Relaxed surfaces of Sc2C3N6 (R-3c)

Miller indices refer to the conventional cell with roughly a = 6.0 Å, c = 29.1 Å. A slab's termination, or an adsorbate's site, needn't be the most stable one. Unless it was free, the lattice is the bulk crystal's, which may come from another functional.

A (01-12) slab (30 C, 60 N and 20 Sc atoms), relaxed in r2SCAN with the first 42 atoms held:
110
Lattice="5.9606 0 0 0 10.2426 0 0 0 38.3627" pbc="T T F"
N 4.759 2.911 14.384
N 4.182 8.032 14.384
Sc 2.98 4.014 15.147
Sc 0 9.135 15.147
N 1.789 0.134 15.214
N 1.191 5.255 15.214
C 2.079 1.169 15.79
C 0.902 6.29 15.79
N 2.392 2.218 16.327
N 0.588 7.339 16.327
N 3.568 4.556 17.174
N 5.373 9.677 17.174
C 5.059 0.484 17.71
C 3.882 5.605 17.71
N 4.77 1.519 18.287
N 4.171 6.64 18.287
Sc 2.98 2.76 18.354
Sc 0 7.882 18.354
N 1.202 3.863 19.117
N 1.779 8.984 19.117
N 1.779 1.177 19.246
C 1.177 5.08 19.181
N 1.202 6.298 19.246
C 1.803 10.202 19.181
Sc 0 2.279 20.009
Sc 2.98 7.4 20.009
N 4.171 3.521 20.076
N 4.77 8.642 20.076
C 3.882 4.556 20.652
C 5.059 9.677 20.652
N 5.373 0.484 21.189
N 3.568 5.605 21.189
N 0.588 2.822 22.036
N 2.392 7.943 22.036
C 0.902 3.871 22.572
C 2.079 8.992 22.572
N 1.191 4.906 23.149
N 1.789 10.027 23.149
Sc 0 1.026 23.216
Sc 2.98 6.147 23.216
N 4.182 2.128 23.979
N 4.759 7.25 23.979
N 5.375 2.853 7.623
N 3.566 7.974 7.623
C 5.065 3.929 8.059
C 3.875 9.051 8.059
N 4.769 5.039 8.544
N 4.172 10.16 8.544
Sc 5.838 1.181 8.789
Sc 3.103 6.302 8.789
N 1.775 2.218 9.424
C 1.816 3.436 9.408
N 1.794 4.657 9.396
N 1.206 7.34 9.424
C 1.164 8.557 9.408
N 1.186 9.778 9.396
Sc 2.938 0.598 10.253
Sc 0.042 5.719 10.253
N 4.751 1.802 10.502
N 4.19 6.924 10.502
C 5.064 2.873 11.003
C 3.877 7.995 11.003
N 5.406 3.942 11.467
N 3.535 9.063 11.467
N 2.34 1.145 12.307
N 0.64 6.266 12.307
C 2.054 2.198 12.85
C 0.927 7.32 12.85
N 1.79 3.239 13.433
N 1.191 8.36 13.433
Sc 0.013 4.498 13.5
Sc 2.967 9.619 13.5
N 4.754 0.475 14.253
C 4.782 1.693 14.319
N 4.187 5.596 14.253
C 4.159 6.814 14.319
C 4.159 3.347 24.044
C 4.782 8.468 24.044
N 4.187 4.565 24.109
N 4.754 9.686 24.109
Sc 2.967 0.541 24.862
N 1.191 1.8 24.929
Sc 0.013 5.663 24.862
N 1.79 6.922 24.929
C 0.927 2.841 25.513
C 2.054 7.962 25.513
N 0.64 3.895 26.056
N 2.34 9.016 26.056
N 3.535 1.097 26.896
N 5.406 6.219 26.896
C 3.877 2.166 27.36
C 5.064 7.287 27.36
N 4.19 3.237 27.861
N 4.751 8.358 27.861
Sc 0.042 4.441 28.109
Sc 2.938 9.563 28.109
N 1.206 2.821 28.938
N 1.775 7.942 28.938
N 1.186 0.382 28.967
C 1.164 1.604 28.955
N 1.794 5.504 28.967
C 1.816 6.725 28.955
Sc 3.103 3.858 29.574
Sc 5.838 8.98 29.574
N 4.172 0.001 29.818
N 4.769 5.122 29.818
C 3.875 1.11 30.304
C 5.065 6.231 30.304
N 3.566 2.187 30.739
N 5.375 7.308 30.739
